Relaxed structures: Fm-3m MnS(100) on Fm-3m SrCl2(110)

4 cells of MnS(100) on 3 of SrCl2(110), with [01-1] along [001]; the film is strained by +1.3% and −4.1% in the plane and +0.9% along its normal. The learned potential PET-MAD placed the film on the substrate, for up to three pairs of terminations. DFT then relaxed up to 6 Å on each side of the interface, with the rest of the substrate held and the rest of the film rigid, and the same atoms of each slab alone.

The interface (48 Cl, 56 Mn, 56 S and 24 Sr atoms), relaxed in r2SCAN+rVV10:
184
Lattice="0 6.9622 0 -14.769 0 0 0 0 50.4" pbc="T T F"
Cl -9.848 1.791 7.212
Cl -4.925 1.791 7.212
Cl -0.002 1.791 7.212
Cl -9.848 5.178 7.216
Cl -4.925 5.178 7.216
Cl -0.003 5.178 7.216
Sr -12.312 3.483 7.525
Sr -7.389 3.483 7.525
Sr -2.466 3.483 7.525
Sr -9.845 0.003 9.635
Sr -4.922 0.003 9.635
Sr 0.001 0.003 9.635
Cl -12.307 1.719 9.79
Cl -7.384 1.719 9.79
Cl -2.461 1.719 9.79
Cl -12.306 5.247 9.792
Cl -7.383 5.247 9.792
Cl -2.46 5.247 9.792
Cl -9.846 1.74 12.216
Cl -4.923 1.74 12.216
Cl 0 1.74 12.216
Sr -12.307 3.481 12.216
Sr -7.384 3.481 12.216
Sr -2.461 3.481 12.216
Cl -9.846 5.222 12.216
Cl -4.923 5.222 12.216
Cl 0 5.222 12.216
Sr -9.846 0 14.677
Sr -4.923 0 14.677
Sr 0 0 14.677
Cl -12.307 1.74 14.677
Cl -7.384 1.74 14.677
Cl -2.461 1.74 14.677
Cl -12.307 5.222 14.677
Cl -7.384 5.222 14.677
Cl -2.461 5.222 14.677
Cl -9.846 1.74 17.139
Cl -4.923 1.74 17.139
Cl 0 1.74 17.139
Sr -12.307 3.481 17.139
Sr -7.384 3.481 17.139
Sr -2.461 3.481 17.139
Cl -9.846 5.222 17.139
Cl -4.923 5.222 17.139
Cl 0 5.222 17.139
Sr -9.846 0 19.6
Sr -4.923 0 19.6
Sr 0 0 19.6
Cl -12.307 1.74 19.6
Cl -7.384 1.74 19.6
Cl -2.461 1.74 19.6
Cl -12.307 5.222 19.6
Cl -7.384 5.222 19.6
Cl -2.461 5.222 19.6
Cl -4.861 1.758 22.041
Cl -0.005 1.772 21.986
Cl -4.861 5.208 22.044
Cl -0.006 5.195 21.989
Cl -9.908 1.754 22.07
Sr -12.327 3.485 22.12
Sr -7.384 3.484 22.115
Sr -2.447 3.483 22.103
Cl -9.907 5.215 22.071
Sr -0.015 0.005 24.284
Sr -9.831 0.007 24.424
Sr -4.922 0.006 24.381
Cl -7.363 1.713 24.435
Cl -7.363 5.263 24.433
Cl -12.437 1.744 24.625
Cl -2.37 1.748 24.619
Cl -12.433 5.235 24.623
Cl -2.371 5.227 24.621
S -11.012 0.026 27.341
S -3.919 0.025 27.318
S -0.071 0.018 27.251
Mn -12.942 1.819 27.312
Mn -1.98 1.82 27.3
S -0.074 3.498 27.277
Mn -12.941 5.213 27.318
Mn -1.982 5.21 27.301
S -11.072 3.507 27.441
S -3.864 3.505 27.412
S -7.484 0.03 27.492
S -7.475 3.511 27.536
Mn -9.271 1.836 27.722
Mn -5.676 1.83 27.686
Mn -9.267 5.233 27.724
Mn -5.681 5.235 27.688
Mn -0.085 0 29.949
Mn -0.085 3.476 29.858
S -13.015 1.726 29.969
S -1.923 1.727 29.959
Mn -11.203 3.47 29.999
Mn -3.738 3.471 29.978
S -13.017 5.231 29.966
S -1.922 5.23 29.955
Mn -7.468 6.942 30.046
Mn -11.19 6.952 29.998
Mn -3.748 6.952 29.992
S -9.331 1.73 30.144
S -5.605 1.729 30.126
Mn -7.465 3.458 30.07
S -9.331 5.222 30.144
S -5.604 5.224 30.126
S -11.16 0.002 32.644
S -7.468 0.002 32.644
S -3.776 0.002 32.644
S -0.084 0.002 32.644
Mn -13.007 1.743 32.644
Mn -9.314 1.743 32.644
Mn -5.622 1.743 32.644
Mn -1.93 1.743 32.644
S -11.16 3.483 32.644
S -7.468 3.483 32.644
S -3.776 3.483 32.644
S -0.084 3.483 32.644
Mn -13.007 5.224 32.644
Mn -9.314 5.224 32.644
Mn -5.622 5.224 32.644
Mn -1.93 5.224 32.644
S -13.007 1.728 35.241
S -9.314 1.728 35.241
S -5.622 1.728 35.241
S -1.93 1.728 35.241
Mn -11.16 3.468 35.241
Mn -7.468 3.468 35.241
Mn -3.776 3.468 35.241
Mn -0.084 3.468 35.241
S -13.007 5.209 35.241
S -9.314 5.209 35.241
S -5.622 5.209 35.241
S -1.93 5.209 35.241
Mn -11.16 6.949 35.241
Mn -7.468 6.949 35.241
Mn -3.776 6.949 35.241
Mn -0.084 6.949 35.241
Mn -13.007 1.713 37.838
Mn -9.314 1.713 37.838
Mn -5.622 1.713 37.838
Mn -1.93 1.713 37.838
S -11.16 3.453 37.838
S -7.468 3.453 37.838
S -3.776 3.453 37.838
S -0.084 3.453 37.838
Mn -13.007 5.194 37.838
Mn -9.314 5.194 37.838
Mn -5.622 5.194 37.838
Mn -1.93 5.194 37.838
S -11.16 6.934 37.838
S -7.468 6.934 37.838
S -3.776 6.934 37.838
S -0.084 6.934 37.838
S -13.007 1.712 40.431
S -9.314 1.712 40.431
S -5.622 1.712 40.431
S -1.93 1.712 40.431
S -13.007 5.193 40.429
S -9.315 5.193 40.429
S -5.622 5.193 40.429
S -1.93 5.193 40.429
Mn -11.162 3.454 40.52
Mn -7.469 3.454 40.52
Mn -3.777 3.454 40.52
Mn -0.085 3.454 40.52
Mn -11.161 6.934 40.521
Mn -7.469 6.934 40.521
Mn -3.777 6.934 40.521
Mn -0.085 6.934 40.521
Mn -13.009 1.712 42.961
Mn -9.317 1.712 42.961
Mn -5.625 1.712 42.961
Mn -1.933 1.712 42.961
Mn -13.01 5.193 42.96
Mn -9.317 5.193 42.96
Mn -5.625 5.193 42.96
Mn -1.933 5.193 42.96
S -11.162 3.45 43.155
S -7.47 3.45 43.155
S -3.778 3.45 43.155
S -0.086 3.45 43.155
S -11.162 6.934 43.155
S -7.47 6.934 43.155
S -3.777 6.934 43.155
S -0.085 6.934 43.155

The strained slab of Fm-3m MnS(100) alone (56 Mn and 56 S atoms), relaxed in r2SCAN+rVV10:
112
Lattice="0 6.9622 0 -14.769 0 0 0 0 30.24" pbc="T T F"
S -11.162 0.03 7.229
S -7.469 0.029 7.229
S -3.777 0.03 7.229
S -0.085 0.029 7.229
S -11.162 3.51 7.229
S -7.469 3.511 7.229
S -3.777 3.51 7.229
S -0.085 3.511 7.229
Mn -13.009 1.794 7.449
Mn -9.316 1.794 7.449
Mn -5.624 1.794 7.449
Mn -1.931 1.794 7.449
Mn -13.008 5.276 7.449
Mn -9.316 5.275 7.449
Mn -5.623 5.276 7.449
Mn -1.932 5.275 7.449
Mn -11.161 3.466 9.833
Mn -7.469 3.466 9.832
Mn -3.777 3.466 9.833
Mn -0.085 3.466 9.832
Mn -11.161 6.947 9.832
Mn -7.469 6.947 9.833
Mn -3.777 6.947 9.832
Mn -0.084 6.947 9.833
S -13.007 1.738 9.939
S -9.315 1.738 9.939
S -5.623 1.738 9.939
S -1.931 1.738 9.939
S -13.007 5.219 9.939
S -9.315 5.219 9.939
S -5.623 5.219 9.939
S -1.93 5.219 9.939
S -11.16 0.019 12.524
S -7.468 0.019 12.524
S -3.775 0.019 12.524
S -0.083 0.019 12.524
Mn -13.006 1.759 12.524
Mn -9.314 1.759 12.524
Mn -5.622 1.759 12.524
Mn -1.929 1.759 12.524
S -11.16 3.5 12.524
S -7.468 3.5 12.524
S -3.775 3.5 12.524
S -0.083 3.5 12.524
Mn -13.006 5.24 12.524
Mn -9.314 5.24 12.524
Mn -5.622 5.24 12.524
Mn -1.929 5.24 12.524
Mn -11.16 0.004 15.121
Mn -7.468 0.004 15.121
Mn -3.775 0.004 15.121
Mn -0.083 0.004 15.121
S -13.006 1.744 15.121
S -9.314 1.744 15.121
S -5.622 1.744 15.121
S -1.929 1.744 15.121
Mn -11.16 3.485 15.121
Mn -7.468 3.485 15.121
Mn -3.775 3.485 15.121
Mn -0.083 3.485 15.121
S -13.006 5.225 15.121
S -9.314 5.225 15.121
S -5.622 5.225 15.121
S -1.929 5.225 15.121
Mn -13.006 1.729 17.718
Mn -9.314 1.729 17.718
Mn -5.622 1.729 17.718
Mn -1.929 1.729 17.718
S -11.16 3.47 17.718
S -7.468 3.47 17.718
S -3.775 3.47 17.718
S -0.083 3.47 17.718
Mn -13.006 5.21 17.718
Mn -9.314 5.21 17.718
Mn -5.622 5.21 17.718
Mn -1.929 5.21 17.718
S -11.16 6.951 17.718
S -7.468 6.951 17.718
S -3.775 6.951 17.718
S -0.083 6.951 17.718
S -13.006 1.728 20.311
S -9.314 1.728 20.311
S -5.622 1.728 20.311
S -1.929 1.728 20.311
S -13.006 5.21 20.309
S -9.314 5.21 20.309
S -5.622 5.21 20.309
S -1.929 5.21 20.309
Mn -11.161 3.471 20.399
Mn -7.469 3.471 20.399
Mn -3.776 3.471 20.399
Mn -0.084 3.471 20.399
Mn -11.161 6.951 20.4
Mn -7.468 6.951 20.4
Mn -3.776 6.951 20.4
Mn -0.084 6.951 20.4
Mn -13.009 1.729 22.841
Mn -9.317 1.729 22.841
Mn -5.624 1.729 22.841
Mn -1.932 1.729 22.841
Mn -13.009 5.21 22.839
Mn -9.317 5.21 22.839
Mn -5.625 5.21 22.839
Mn -1.932 5.21 22.839
S -11.162 3.466 23.034
S -7.469 3.466 23.034
S -3.777 3.466 23.034
S -0.085 3.466 23.034
S -11.161 6.95 23.034
S -7.469 6.95 23.034
S -3.777 6.95 23.034
S -0.085 6.95 23.034
